Relaxed crystal structures

LiZn2GaO4 (Pc), relaxed in r2SCAN:
{"group": "Pc", "cell": {"a": 5.115, "b": 5.532, "c": 8.162, "beta": 128.91}, "sites": [["Zn", "2a", 0, 0.1634, 0], ["Zn", "2a", 0.2509, 0.3343, 0.7507], ["Li", "2a", 0.5001, 0.1685, 0.5013], ["Ga", "2a", 0.7536, 0.3324, 0.251], ["O", "2a", 0.1153, 0.3308, 0.2502], ["O", "2a", 0.3983, 0.1729, 0.0116], ["O", "2a", 0.6383, 0.3503, 0.7517], ["O", "2a", 0.8751, 0.1733, 0.4899]]}

LiZn2InO4 (Pc), relaxed in r2SCAN:
{"group": "Pc", "cell": {"a": 5.224, "b": 5.687, "c": 8.417, "beta": 128.24}, "sites": [["Zn", "2a", 0, 0.1629, 0], ["Zn", "2a", 0.2508, 0.3209, 0.7489], ["Li", "2a", 0.5001, 0.1639, 0.4995], ["In", "2a", 0.751, 0.3345, 0.2501], ["O", "2a", 0.1464, 0.3404, 0.2464], ["O", "2a", 0.3718, 0.1633, 0.9935], ["O", "2a", 0.6318, 0.3203, 0.7515], ["O", "2a", 0.8833, 0.1616, 0.506]]}

NaZn2GaO4 (Pmn21), relaxed in r2SCAN:
{"group": "Pmn2_1", "cell": {"a": 6.775, "b": 5.555, "c": 5.252}, "sites": [["Zn", "4b", 0.2476, 0.33, 0], ["Na", "2a", 0, 0.1722, 0.4922], ["Ga", "2a", 0, 0.8177, 0.0035], ["O", "4b", 0.2171, 0.6613, 0.8722], ["O", "2a", 0, 0.1456, 0.9316], ["O", "2a", 0, 0.7839, 0.3551]]}

NaZn2GaO4 (I-42m), relaxed in r2SCAN:
{"group": "I-42m", "cell": {"a": 4.831, "c": 8.38}, "sites": [["Na", "2a", 0, 0, 0], ["Ga", "2b", 0, 0, 0.5], ["Zn", "4d", 0, 0.5, 0.25], ["O", "8i", 0.2834, 0.2834, 0.1323]]}

NaZn3GaO5 (P1), relaxed in r2SCAN:
{"group": "P1", "cell": {"a": 5.7, "b": 5.563, "c": 4.66, "alpha": 65.14, "beta": 65.97, "gamma": 81.32}, "sites": [["Na", "1a", 0, 0, 0], ["Ga", "1a", 0.5985, 0.2047, 0.6015], ["Zn", "1a", 0.2026, 0.4051, 0.1868], ["Zn", "1a", 0.7992, 0.5979, 0.7986], ["Zn", "1a", 0.402, 0.7989, 0.4029], ["O", "1a", 0.3456, 0.1119, 0.0364], ["O", "1a", 0.8827, 0.3289, 0.5985], ["O", "1a", 0.502, 0.4847, 0.2653], ["O", "1a", 0.1068, 0.6708, 0.825], ["O", "1a", 0.6667, 0.9068, 0.5033]]}

CaZn4O5 (I-4), relaxed in r2SCAN:
{"group": "I-4", "cell": {"a": 7.341, "c": 4.717}, "sites": [["Ca", "2a", 0, 0, 0], ["Zn", "8g", 0.1934, 0.403, 0.0039], ["O", "8g", 0.1134, 0.2165, 0.2794], ["O", "2d", 0, 0.5, 0.75]]}
